Relaxed point defects in CaMgSiO4 (Pnma)

Each is one defect in a periodic cell, named by the atoms that it adds and removes. Nearby atoms may have rearranged, and its site needn't be the most stable one. Unless it was free, the lattice is the bulk crystal's, which may come from another functional.

As in place of one Si atom (AsCa16Mg16O64Si15, atomic moments summing to 0.7 μB), loosely relaxed in r2SCAN:
112
Lattice="0 -6.3659 -9.6292 0 6.3659 -9.6292 11.0906 -6.3659 0" pbc="T T T"
O 1.602 -0.302 -17.987
Si 0.883 -1.603 -17.292
Mg 5.558 -3.178 -16.852
Si 10.218 -4.775 -16.427
O 9.485 -6.08 -15.756
O 9.485 -3.469 -15.757
O 0.844 -1.599 -15.673
O 0.601 1.591 -15.672
O 6.142 -4.775 -15.641
O 6.404 -1.581 -15.635
O 3.936 -3.47 -15.545
Si 4.674 -4.774 -14.878
Ca 3.054 -1.631 -14.552
Mg 0.031 0.004 -14.458
Ca 8.049 -4.775 -14.335
Si 6.449 -1.588 -14.017
O 7.168 -6.643 -13.352
O 7.169 -2.907 -13.352
O 4.701 -4.775 -13.259
O 7.212 -0.305 -13.338
O 10.524 -7.944 -13.247
O 10.272 -4.774 -13.236
O 4.981 -1.568 -13.247
O 1.616 -2.907 -13.138
O 1.649 -0.288 -13.135
Si 0.897 -1.588 -12.472
Mg 5.555 -6.366 -12.051
Ca 2.483 -4.775 -12.148
Mg 5.555 -3.185 -12.052
Ca 2.52 1.591 -12.125
Mg 5.618 -0.024 -11.974
Ca 8.63 -7.948 -11.934
Ca 8.63 -1.602 -11.934
Si 10.222 -4.775 -11.618
O 9.468 -9.831 -10.939
O 9.483 -6.078 -10.948
O 6.137 -4.775 -10.852
O 9.483 -3.471 -10.948
O 0.849 -1.586 -10.854
O 0.848 4.767 -10.854
O 6.428 -7.947 -10.816
O 0.576 -4.774 -10.846
O 6.428 -1.604 -10.817
O 0.596 1.591 -10.84
O 6.168 1.591 -10.753
O 3.932 -6.084 -10.742
O 3.932 -3.466 -10.743
O 3.953 0.283 -10.696
O 3.953 2.9 -10.697
Si 4.672 -4.775 -10.082
Si 4.683 1.592 -10.027
Ca 3.071 -7.962 -9.739
Ca 3.071 -1.588 -9.74
Mg 11.083 -9.535 -9.646
Mg 0.004 0.007 -9.633
Mg 11.084 -0.015 -9.646
Mg 0.004 3.175 -9.633
Ca 8.039 -4.775 -9.537
Ca 8.061 1.591 -9.484
Si 6.459 -7.952 -9.196
Si 6.46 -1.598 -9.196
O 7.195 -9.255 -8.522
O 7.179 -6.637 -8.523
O 4.72 -4.775 -8.469
O 7.18 -2.912 -8.523
O 7.196 -0.296 -8.523
O 10.261 -11.141 -8.417
O 4.986 -7.965 -8.447
O 10.503 -7.941 -8.43
O 10.24 -4.774 -8.411
O 1.601 -2.882 -8.358
O 4.987 -1.584 -8.448
O 10.504 -1.61 -8.43
O 4.709 1.592 -8.408
O 1.625 -0.277 -8.325
O 1.626 3.457 -8.325
Si 0.881 -1.581 -7.663
Ca 2.439 -4.774 -7.462
Ca 2.488 1.591 -7.329
Mg 5.535 -6.361 -7.246
Mg 5.536 -3.188 -7.247
Mg 5.558 -0.005 -7.223
Ca 8.616 -7.958 -7.102
Ca 8.616 -1.592 -7.102
Si 10.192 -4.775 -6.792
O 3.841 -6.21 -6.126
O 9.451 -6.077 -6.12
O 9.451 -3.473 -6.12
O 3.842 -3.335 -6.131
O 5.968 -4.774 -5.958
O 0.842 -1.585 -6.044
O 6.403 -1.604 -6.005
O 0.569 1.59 -6.022
O 3.937 0.287 -5.915
As 4.36 -4.771 -5.154
Ca 3.053 -1.551 -4.923
Mg 11.073 -6.365 -4.813
Mg 0.03 -3.187 -4.829
Mg 11.074 -3.185 -4.813
Ca 7.977 -4.776 -4.71
Si 6.449 -1.597 -4.387
O 7.213 -2.88 -3.708
O 10.523 -7.971 -3.617
O 10.225 -4.774 -3.601
O 4.98 -1.616 -3.618
O 1.648 -2.896 -3.506
O 1.615 -0.277 -3.508
O 4.91 -4.775 -3.44
Si 0.896 -1.596 -2.842
Mg 5.619 -3.16 -2.344
Si 10.196 -4.775 -1.982
O 9.469 -6.084 -1.309

As in place of one Si atom (AsCa32Mg32O128Si31, charge +1), relaxed in r2SCAN:
224
Lattice="-11.0906 0 9.6292 11.0906 0 9.6292 0 12.7319 9.6292" pbc="T T T"
Si -0.882 1.592 2.84
O -1.613 0.285 3.508
O 0.595 1.591 3.603
O 3.887 0.246 3.67
Mg 0.002 3.185 4.815
Ca -3.063 1.592 4.926
O -0.834 1.592 6.036
O -0.579 4.768 6.022
O 4.656 1.592 6.067
O 1.633 3.466 6.125
O 1.612 6.083 6.132
Si 0.883 4.769 6.798
Ca 2.424 1.592 7.184
Mg 5.572 3.241 7.299
Ca -2.489 4.777 7.325
Si -0.902 1.592 7.653
Si -0.89 7.954 7.651
O -1.636 0.285 8.32
O -1.636 2.898 8.32
O -1.625 6.647 8.32
O -4.969 1.592 8.437
O 0.557 1.591 8.443
O 6.123 1.592 8.425
O -4.695 4.784 8.429
O 0.839 4.764 8.415
O 0.577 7.954 8.422
O -7.17 0.284 8.549
O 3.925 0.284 8.533
O -7.17 2.899 8.549
O 3.925 2.899 8.532
O 3.925 6.644 8.525
Si -6.432 1.592 9.206
Si 4.657 1.592 9.207
Ca 3.055 4.78 9.526
Mg -0.018 3.185 9.639
Mg -0.006 6.364 9.632
Mg -0.006 9.54 9.629
Mg -0.009 12.717 9.625
Ca -3.06 1.592 9.731
Ca 8.038 1.592 9.748
Ca -3.058 7.962 9.741
Si -4.652 4.793 10.043
Si 6.438 4.778 10.067
O -3.925 3.475 10.714
O 7.172 3.467 10.726
O -3.92 6.087 10.73
O -6.387 1.592 10.837
O 4.702 1.591 10.821
O 10.262 1.592 10.85
O -6.126 4.788 10.809
O -0.586 4.773 10.841
O 4.967 4.775 10.825
O -0.847 7.954 10.849
O 4.7 7.952 10.814
O -0.581 11.132 10.84
O -0.864 1.592 10.853
O -9.47 3.483 10.93
O 1.616 3.463 10.937
O 1.619 6.076 10.936
O 1.621 9.823 10.934
O 1.621 12.432 10.93
Si 0.884 4.771 11.608
Si 0.886 11.125 11.606
Ca -8.679 1.592 11.824
Ca 2.485 1.592 11.932
Ca 2.481 7.947 11.921
Mg -5.529 3.222 11.965
Mg 5.546 3.185 12.04
Mg -5.549 6.378 12.026
Mg 5.547 6.365 12.038
Mg -5.544 9.55 12.038
Mg 5.542 9.537 12.026
Ca -2.48 4.781 12.147
Ca 8.604 4.777 12.158
Ca -2.486 11.138 12.158
Si -0.897 1.592 12.471
Si -0.888 7.957 12.468
O -1.632 0.285 13.147
O -1.631 2.898 13.147
O 9.478 2.898 13.137
O -1.623 6.649 13.138
O -1.624 9.262 13.139
O -4.93 1.591 13.216
O 0.573 1.591 13.234
O 6.126 1.591 13.246
O -10.238 4.779 13.227
O 0.845 4.773 13.226
O -4.965 7.953 13.242
O 0.58 7.959 13.238
O 6.126 7.962 13.242
O 0.853 11.135 13.226
O 3.923 0.285 13.348
O -7.204 2.936 13.299
O 3.923 2.898 13.348
O -4.733 4.739 13.251
O 6.387 4.773 13.254
O -7.169 6.651 13.338
O 3.925 6.651 13.343
O -7.165 9.264 13.343
O 3.922 9.263 13.338
O -4.703 11.141 13.254
As -6.448 1.591 14.02
Si 4.659 1.591 14.017
Si -6.432 7.958 14.01
Si 4.659 7.957 14.011
Ca 3.062 4.776 14.333
Mg 0.014 3.187 14.44
Ca -8.064 4.844 14.361
Mg 0.001 6.367 14.443
Mg 11.078 6.37 14.449
Mg -0.013 9.545 14.449
Ca 3.026 11.071 14.361
Mg 0.002 12.73 14.444
Ca -2.984 1.592 14.612
Ca -3.062 7.954 14.554
Ca 8.029 7.96 14.554
Si -4.674 4.755 14.87
Si 6.429 4.775 14.872
Si -4.662 11.14 14.872
Si 6.417 11.16 14.871
O -3.958 3.435 15.542
O 7.166 3.468 15.54
O -3.932 6.058 15.526
O 7.165 6.084 15.537
O -3.926 9.831 15.537
O 7.159 9.856 15.526
O -3.925 12.447 15.54
O 4.699 1.592 15.638
O -6.142 4.753 15.645
O -0.582 4.771 15.647
O 4.962 4.777 15.644
O -6.393 7.947 15.629
O 4.698 7.967 15.629
O -6.128 11.139 15.644
O 4.949 11.162 15.645
O -0.83 1.592 15.669
O -0.849 7.957 15.662
O 10.241 7.958 15.662
O -0.579 11.148 15.651
O 1.624 3.468 15.757
O 1.62 6.082 15.753
O -9.471 9.833 15.753
O 1.612 9.832 15.762
O 1.633 12.449 15.754
Si 0.885 4.775 16.42
Si 0.882 11.147 16.427
Ca 2.484 1.591 16.742
Ca -8.61 7.962 16.746
Ca 2.48 7.953 16.745
Mg -5.544 6.372 16.845
Mg 5.545 6.372 16.844
Mg -5.546 9.543 16.844
Mg 5.546 9.543 16.845
Mg 5.544 3.186 16.85
Mg -5.547 12.729 16.85
Mg 5.572 12.674 16.929
Ca -2.476 4.782 16.957
Ca -2.489 11.138 16.954
Ca 8.615 11.132 16.957
Si -0.882 1.591 17.29
Si -0.89 7.961 17.281
O -1.625 0.282 17.946
O -1.625 2.9 17.945
O -1.626 6.652 17.947
O -1.625 9.267 17.949
O 9.465 9.262 17.947
O 0.837 4.78 18.039
O -10.254 11.134 18.039
O 0.839 11.151 18.044
O 0.581 1.591 18.065
O -4.69 4.788 18.073
O -4.963 7.954 18.055
O 0.577 7.961 18.052
O 6.128 7.961 18.055
O -4.695 11.131 18.059
O 6.401 11.127 18.073
O 3.924 6.658 18.154
O -7.166 9.257 18.154
O 3.926 9.271 18.153
Si -6.43 7.951 18.825
Si 4.66 7.964 18.824
Ca 3.05 4.793 19.128
Ca -8.041 11.122 19.128
Ca 3.055 11.135 19.156
Mg -0.009 3.198 19.255
Mg -0.006 6.375 19.259
Mg -0.006 9.551 19.261
Mg -0.018 12.73 19.269
Ca -3.058 7.953 19.37
Si -4.651 11.123 19.672
Si 6.438 11.136 19.696
O -3.925 12.44 20.343
O -3.919 6.081 20.366
O 4.7 7.963 20.443
O -3.919 9.828 20.36
O 7.171 9.833 20.366
O -6.126 11.127 20.438
O 7.172 12.448 20.354
O -0.582 4.783 20.47
O -0.848 7.961 20.478
O -0.586 11.142 20.471
O 4.967 11.14 20.454
O 1.621 6.091 20.564
O 1.619 9.839 20.565
O 1.616 12.452 20.566
Si 0.886 4.79 21.236
Si 0.884 11.144 21.237
Ca 2.48 7.968 21.551
Mg -5.529 12.693 21.593
Mg 5.546 12.73 21.67
Ca -2.479 11.134 21.776
Si -0.889 7.958 22.097
O -1.625 6.652 22.769
O -1.623 9.266 22.767
O 0.58 7.955 22.867
O 0.845 11.141 22.855
O -4.733 11.175 22.88
Ca 3.062 11.139 23.962
Mg 0.001 9.547 24.072
Mg 0.014 12.728 24.069
O -3.958 12.48 25.171
O -0.582 11.144 25.276
O 1.624 12.447 25.386
Si 0.885 11.14 26.049

As in place of one Si atom (AsCa16Mg16O64Si15, charge +1), loosely relaxed in HSE06:
112
Lattice="0 -6.3659 -9.6292 0 6.3659 -9.6292 11.0906 -6.3659 0" pbc="T T T"
O 1.632 -0.303 -17.962
Si 0.899 -1.606 -17.286
Mg 5.554 -3.191 -16.864
Si 10.209 -4.774 -16.42
O 9.48 -6.079 -15.752
O 9.48 -3.469 -15.752
O 0.872 -1.599 -15.669
O 0.594 1.592 -15.664
O 6.134 -4.775 -15.647
O 6.374 -1.56 -15.639
O 3.934 -3.471 -15.55
Si 4.669 -4.774 -14.882
Ca 3.044 -1.66 -14.526
Mg 0.012 -3.182 -14.447
Mg 0.012 0.001 -14.448
Ca 8.036 -4.774 -14.339
Si 6.429 -1.579 -14.022
O 7.169 -6.669 -13.367
O 7.169 -2.881 -13.366
O 7.145 -0.261 -13.356
O 4.703 -4.774 -13.264
O 10.527 -7.954 -13.242
O 10.253 -4.774 -13.223
O 4.965 -1.576 -13.248
O 1.628 -2.899 -13.124
O 1.642 -0.286 -13.134
Si 0.895 -1.586 -12.466
Ca 2.483 -4.774 -12.131
Ca 2.426 1.592 -12.078
Mg 5.554 -6.359 -12.047
Mg 5.554 -3.191 -12.047
Mg 5.584 -0.056 -11.969
Ca 8.626 -7.955 -11.946
Ca 8.626 -1.595 -11.946
Si 10.19 -4.775 -11.608
O 9.472 -9.834 -10.945
O 9.457 -6.081 -10.947
O 9.457 -3.469 -10.947
O 0.847 -1.582 -10.851
O 0.847 4.763 -10.852
O 6.423 -7.957 -10.825
O 0.583 -4.775 -10.828
O 6.131 -4.775 -10.828
O 6.423 -1.594 -10.825
O 0.556 1.591 -10.824
O 6.13 1.592 -10.833
O 3.932 -6.08 -10.718
O 3.932 -3.469 -10.718
O 3.933 0.287 -10.734
O 3.933 2.896 -10.735
Si 4.669 -4.774 -10.061
Si 4.664 1.592 -10.065
Ca 3.061 -7.967 -9.751
Ca 3.061 -1.582 -9.751
Mg 11.086 -9.537 -9.633
Mg 11.078 -6.364 -9.624
Mg 11.078 -3.186 -9.624
Mg 11.086 -0.013 -9.633
Ca 8.039 -4.775 -9.531
Ca 8.045 1.591 -9.52
Si 6.46 -7.968 -9.21
Si 6.46 -1.582 -9.21
O 7.188 -9.266 -8.535
O 4.984 -7.969 -8.46
O 7.182 -6.656 -8.543
O 7.184 -2.893 -8.543
O 4.984 -1.579 -8.461
O 7.188 -0.283 -8.535
O 4.705 1.592 -8.451
O 10.257 -11.14 -8.408
O 10.52 -7.953 -8.412
O 4.711 -4.774 -8.434
O 10.229 -4.774 -8.403
O 10.52 -1.597 -8.412
O 1.632 -2.881 -8.332
O 1.628 -0.277 -8.328
O 1.628 3.458 -8.329
Si 0.899 -1.579 -7.657
Ca 2.413 -4.775 -7.435
Mg 5.571 -6.404 -7.296
Mg 5.573 -3.145 -7.298
Ca 2.486 1.591 -7.336
Mg 5.554 0.008 -7.235
Ca 8.623 -7.96 -7.107
Ca 8.623 -1.589 -7.108
Si 10.199 -4.774 -6.787
O 9.469 -6.079 -6.113
O 9.468 -3.47 -6.112
O 3.897 -6.115 -5.961
O 6.156 -4.774 -6.038
O 3.901 -3.437 -5.96
O 0.872 -1.586 -6.04
O 6.375 -1.625 -6.011
O 0.578 1.592 -6.029
O 3.934 0.288 -5.919
As 4.645 -4.778 -5.244
Ca 3.044 -1.524 -4.898
Mg 0.012 -3.184 -4.819
Mg 0.012 -0.001 -4.818
Ca 8.11 -4.775 -4.652
Si 6.43 -1.605 -4.394
O 7.145 -2.924 -3.727
O 10.527 -7.961 -3.613
O 4.662 -4.774 -3.578
O 10.26 -4.774 -3.587
O 4.966 -1.609 -3.62
O 1.642 -2.897 -3.506
O 1.629 -0.286 -3.494
Si 0.895 -1.598 -2.837
Mg 5.584 -3.128 -2.34
Si 10.214 -4.775 -1.97
O 9.472 -6.081 -1.317

As in place of one Si atom (AsCa16Mg16O64Si15, atomic moments summing to 0.7 μB), relaxed in HSE06:
112
Lattice="0 -6.3659 -9.6292 0 6.3659 -9.6292 11.0906 -6.3659 0" pbc="T T T"
O 1.607 -0.302 -17.986
Si 0.887 -1.602 -17.295
Mg 5.555 -3.179 -16.853
Si 10.214 -4.774 -16.423
O 9.482 -6.079 -15.756
O 9.482 -3.47 -15.755
O 0.849 -1.599 -15.679
O 0.596 1.592 -15.673
O 6.136 -4.775 -15.64
O 6.407 -1.582 -15.628
O 3.932 -3.473 -15.547
Si 4.669 -4.774 -14.881
Ca 3.057 -1.635 -14.555
Mg 0.031 0.003 -14.457
Ca 8.044 -4.775 -14.337
Si 6.452 -1.589 -14.012
O 7.169 -6.643 -13.352
O 7.169 -2.907 -13.351
O 4.694 -4.774 -13.266
O 7.216 -0.309 -13.338
O 10.529 -7.945 -13.243
O 10.266 -4.775 -13.23
O 4.984 -1.569 -13.25
O 1.62 -2.905 -13.14
O 1.653 -0.292 -13.136
Si 0.902 -1.589 -12.475
Mg 5.554 -6.365 -12.052
Ca 2.479 -4.775 -12.149
Mg 5.554 -3.185 -12.052
Ca 2.51 1.591 -12.122
Mg 5.62 -0.023 -11.973
Ca 8.632 -7.949 -11.936
Ca 8.632 -1.601 -11.935
Si 10.219 -4.775 -11.615
O 9.468 -9.833 -10.938
O 9.48 -6.076 -10.948
O 9.481 -3.474 -10.948
O 0.854 -1.587 -10.86
O 0.854 4.768 -10.86
O 6.43 -7.948 -10.811
O 0.575 -4.775 -10.848
O 6.132 -4.775 -10.849
O 6.431 -1.603 -10.811
O 0.591 1.591 -10.842
O 3.928 -6.082 -10.744
O 3.928 -3.468 -10.744
O 3.948 0.285 -10.702
O 6.162 1.591 -10.75
O 3.948 2.897 -10.703
Si 4.668 -4.775 -10.086
Si 4.678 1.591 -10.033
Ca 3.075 -7.963 -9.74
Ca 3.075 -1.588 -9.74
Mg 11.085 -9.535 -9.646
Mg 0.004 0.006 -9.633
Mg 11.085 -0.015 -9.646
Mg 0.004 3.176 -9.632
Ca 8.036 -4.775 -9.537
Ca 8.057 1.592 -9.485
Si 6.46 -7.953 -9.193
Si 6.461 -1.597 -9.193
O 7.195 -9.252 -8.521
O 7.179 -6.64 -8.524
O 4.712 -4.775 -8.474
O 7.18 -2.91 -8.524
O 4.989 -1.583 -8.45
O 7.196 -0.297 -8.521
O 10.257 -11.14 -8.41
O 4.988 -7.966 -8.45
O 10.509 -7.942 -8.427
O 10.235 -4.774 -8.405
O 1.606 -2.883 -8.357
O 10.51 -1.608 -8.426
O 4.699 1.592 -8.417
O 1.628 -0.28 -8.326
O 1.628 3.461 -8.326
Si 0.887 -1.583 -7.666
Ca 2.437 -4.775 -7.453
Ca 2.481 1.591 -7.328
Mg 5.534 -6.362 -7.246
Mg 5.535 -3.187 -7.247
Mg 5.555 -0.004 -7.223
Ca 8.618 -7.957 -7.103
Ca 8.618 -1.592 -7.104
Si 10.186 -4.774 -6.788
O 3.849 -6.204 -6.109
O 9.446 -6.074 -6.12
O 9.447 -3.474 -6.119
O 3.85 -3.342 -6.114
O 5.974 -4.774 -5.965
O 0.847 -1.586 -6.049
O 6.408 -1.603 -5.999
O 0.562 1.591 -6.025
O 3.931 0.29 -5.917
As 4.378 -4.772 -5.159
Ca 3.056 -1.549 -4.926
Mg 11.072 -6.364 -4.813
Mg 0.029 -3.187 -4.827
Mg 11.073 -3.186 -4.813
Ca 7.972 -4.774 -4.707
Si 6.451 -1.595 -4.384
O 7.215 -2.875 -3.708
O 10.528 -7.97 -3.614
O 10.223 -4.774 -3.594
O 4.983 -1.615 -3.621
O 4.921 -4.776 -3.456
O 1.652 -2.893 -3.507
O 1.62 -0.28 -3.51
Si 0.9 -1.595 -2.846
Mg 5.62 -3.161 -2.345
Si 10.195 -4.774 -1.978
O 9.468 -6.082 -1.309

As in place of one Si atom (AsCa16Mg16O64Si15, charge -1), loosely relaxed in HSE06:
112
Lattice="0 -6.3659 -9.6292 0 6.3659 -9.6292 11.0906 -6.3659 0" pbc="T T T"
O 1.641 -0.265 -17.922
Si 0.898 -1.571 -17.266
Mg 5.543 -3.182 -16.834
Si 10.203 -4.775 -16.407
O 9.465 -6.079 -15.742
O 9.465 -3.471 -15.742
O 6.109 -4.775 -15.623
O 0.868 -1.561 -15.65
O 6.435 -1.615 -15.638
O 0.577 1.591 -15.632
O 3.909 -3.464 -15.525
Si 4.642 -4.775 -14.87
Ca 3.077 -1.553 -14.561
Mg 11.07 -6.36 -14.419
Mg 0.008 -3.185 -14.428
Mg 11.071 -3.19 -14.419
Ca 8.013 -4.775 -14.324
Si 6.437 -1.575 -14.022
O 7.145 -0.252 -13.373
O 7.169 -6.673 -13.335
O 4.701 -4.775 -13.257
O 7.167 -2.877 -13.334
O 4.962 -1.586 -13.268
O 10.512 -7.958 -13.215
O 10.194 -4.774 -13.174
O 1.63 -2.878 -13.135
O 1.609 -0.275 -13.126
Si 0.89 -1.585 -12.457
Ca 2.472 -4.775 -12.188
Mg 5.548 -6.378 -12.044
Mg 5.547 -3.172 -12.044
Mg 5.475 0.009 -12.017
Ca 2.382 1.592 -12.049
Ca 8.588 -7.968 -11.918
Ca 8.587 -1.581 -11.918
Si 10.116 -4.775 -11.55
O 9.48 -9.836 -10.939
O 6.346 -8.066 -10.858
O 9.414 -6.093 -10.894
O 9.414 -3.455 -10.894
O 6.345 -1.486 -10.858
O 3.9 -6.089 -10.795
O 0.585 -4.774 -10.84
O 6.106 -4.775 -10.815
O 3.9 -3.46 -10.795
O 0.852 -1.593 -10.84
O 0.501 1.591 -10.792
O 6.065 1.59 -10.809
O 0.851 4.774 -10.84
O 3.863 0.28 -10.647
O 3.864 2.902 -10.648
Si 4.611 -4.775 -10.118
Si 4.613 1.591 -10.019
Ca 3.065 -7.928 -9.713
Ca 3.065 -1.622 -9.712
Mg 0.013 -6.351 -9.62
Mg 11.055 -6.375 -9.601
Mg 0.012 -3.199 -9.619
Mg 11.055 -3.175 -9.6
Ca 8.024 1.591 -9.564
Ca 7.953 -4.775 -9.268
Si 6.437 -8.07 -9.245
Si 6.437 -1.48 -9.245
O 7.274 -6.819 -8.679
O 7.274 -2.73 -8.679
O 7.131 -9.368 -8.532
O 4.587 -4.775 -8.516
O 7.132 -0.182 -8.532
O 10.245 -11.141 -8.395
O 4.993 -7.96 -8.448
O 10.524 -7.989 -8.405
O 10.28 -4.774 -8.38
O 4.992 -1.588 -8.449
O 10.526 -1.561 -8.405
O 4.665 1.592 -8.403
O 1.64 -2.919 -8.294
O 1.621 -0.304 -8.299
O 1.621 3.485 -8.299
Si 0.897 -1.613 -7.637
Mg 5.685 -6.301 -7.346
Ca 2.568 -4.773 -7.26
Mg 5.685 -3.247 -7.346
Ca 2.486 1.591 -7.335
Mg 5.543 -0.002 -7.204
Ca 8.602 -7.954 -7.126
Ca 8.602 -1.596 -7.126
O 6.834 -4.774 -6.917
Si 10.249 -4.774 -6.766
O 9.548 -6.107 -6.125
O 9.549 -3.441 -6.124
O 0.867 -1.624 -6.021
O 6.436 -1.572 -6.009
O 0.628 1.591 -6.003
O 4.09 -6.079 -5.932
O 4.087 -3.468 -5.934
O 3.908 0.281 -5.896
As 4.984 -4.772 -5.093
Ca 7.92 -4.774 -4.967
Ca 3.076 -1.63 -4.931
Mg 0.007 0.001 -4.8
Si 6.438 -1.609 -4.392
O 7.146 -2.931 -3.741
O 10.511 -7.958 -3.586
O 10.279 -4.775 -3.595
O 4.963 -1.599 -3.639
O 1.609 -2.909 -3.497
O 1.629 -0.306 -3.506
O 4.4 -4.775 -3.431
Si 0.889 -1.6 -2.828
Mg 5.476 -3.193 -2.387
Si 10.208 -4.774 -1.987
O 9.48 -6.079 -1.311

Cl in place of one O atom (Ca16ClMg16O63Si16, charge -1), loosely relaxed in r2SCAN:
112
Lattice="0 -6.3659 -9.6292 0 6.3659 -9.6292 11.0906 -6.3659 0" pbc="T T T"
O 1.743 -0.403 -17.915
Si 0.908 -1.643 -17.26
Mg 5.533 -3.189 -16.883
Si 9.566 -4.777 -16.836
O 9.59 -6.076 -15.709
O 6.09 -4.776 -15.656
O 9.585 -3.474 -15.712
O 6.422 -1.612 -15.66
O 3.897 -3.461 -15.551
O 0.837 -1.664 -15.641
Cl 1.421 1.593 -15.028
Si 4.629 -4.776 -14.891
Ca 3.023 -1.549 -14.575
Mg 10.981 -6.457 -14.386
Ca 8.043 -4.776 -14.369
Mg 10.978 -3.092 -14.389
Si 6.441 -1.6 -14.042
O 7.174 -6.653 -13.357
O 7.175 -2.899 -13.357
O 7.151 -0.288 -13.354
O 4.682 -4.775 -13.271
O 4.958 -1.604 -13.297
O 10.483 -8.019 -13.184
O 10.177 -4.773 -13.196
O 1.582 -2.974 -13.139
O 1.634 -0.4 -13.017
Si 0.868 -1.688 -12.414
Ca 2.414 1.59 -12.239
Mg 5.536 -6.368 -12.08
Ca 2.491 -4.776 -12.148
Mg 5.537 -3.183 -12.081
Mg 5.487 0 -12.096
Ca 8.577 -7.985 -11.885
Ca 8.577 -1.566 -11.885
Si 10.164 -4.774 -11.584
O 9.47 -9.84 -10.863
O 6.33 -7.94 -10.863
O 9.441 -6.09 -10.916
O 6.138 -4.776 -10.892
O 9.44 -3.46 -10.915
O 6.33 -1.614 -10.862
O 6.052 1.589 -10.908
O 0.595 -4.775 -10.845
O 0.82 -1.68 -10.798
O 3.871 0.286 -10.784
O 0.548 1.592 -10.836
O 3.871 2.893 -10.785
O 0.819 4.861 -10.798
O 3.924 -6.083 -10.738
O 3.925 -3.468 -10.739
Si 4.687 -4.775 -10.104
Si 4.6 1.59 -10.112
Ca 3.045 -7.991 -9.769
Ca 3.044 -1.562 -9.769
Mg 11.071 -6.376 -9.625
Mg 11.07 -3.174 -9.625
Ca 7.9 1.591 -9.566
Mg 0.057 -6.327 -9.543
Ca 8.006 -4.775 -9.511
Mg 0.057 -3.224 -9.543
Si 6.38 -7.941 -9.243
Si 6.379 -1.612 -9.243
O 7.09 -9.251 -8.6
O 7.154 -6.658 -8.573
O 7.154 -2.894 -8.572
O 7.089 -0.3 -8.602
O 4.77 -4.775 -8.493
O 4.658 1.591 -8.49
O 10.535 -7.963 -8.402
O 4.929 -7.935 -8.45
O 10.195 -4.775 -8.416
O 4.927 -1.616 -8.45
O 10.534 -1.587 -8.401
O 1.743 -2.781 -8.285
O 1.591 -0.22 -8.332
O 1.591 3.401 -8.333
O 10.912 -11.14 -8.201
Ca 2.547 -4.775 -7.645
Si 0.907 -1.542 -7.63
Mg 5.533 0.003 -7.255
Ca 2.458 1.591 -7.31
Ca 8.607 -8.04 -7.156
Mg 5.581 -6.376 -7.24
Mg 5.581 -3.175 -7.239
Ca 8.607 -1.508 -7.156
Si 10.149 -4.774 -6.799
O 9.421 -6.091 -6.135
O 9.421 -3.458 -6.136
O 3.991 -6.106 -6.003
O 6.162 -4.776 -6.047
O 3.992 -3.445 -6.002
O 6.422 -1.575 -6.031
O 0.834 -1.522 -6.011
O 0.525 1.591 -6.024
O 3.897 0.275 -5.922
Si 4.662 -4.776 -5.324
Ca 3.023 -1.636 -4.946
Mg 11.057 -6.338 -4.807
Mg 11.057 -3.211 -4.808
Ca 8.01 -4.775 -4.704
Si 6.44 -1.587 -4.412
O 4.66 -4.776 -3.698
O 7.15 -2.898 -3.724
O 4.958 -1.58 -3.668
O 10.483 -7.899 -3.554
O 10.184 -4.773 -3.556
O 1.582 -0.211 -3.509
O 1.64 -2.784 -3.385
Si 0.869 -1.498 -2.785
Mg 5.486 -3.187 -2.468
Si 10.193 -4.774 -1.929
O 9.47 -6.076 -1.235
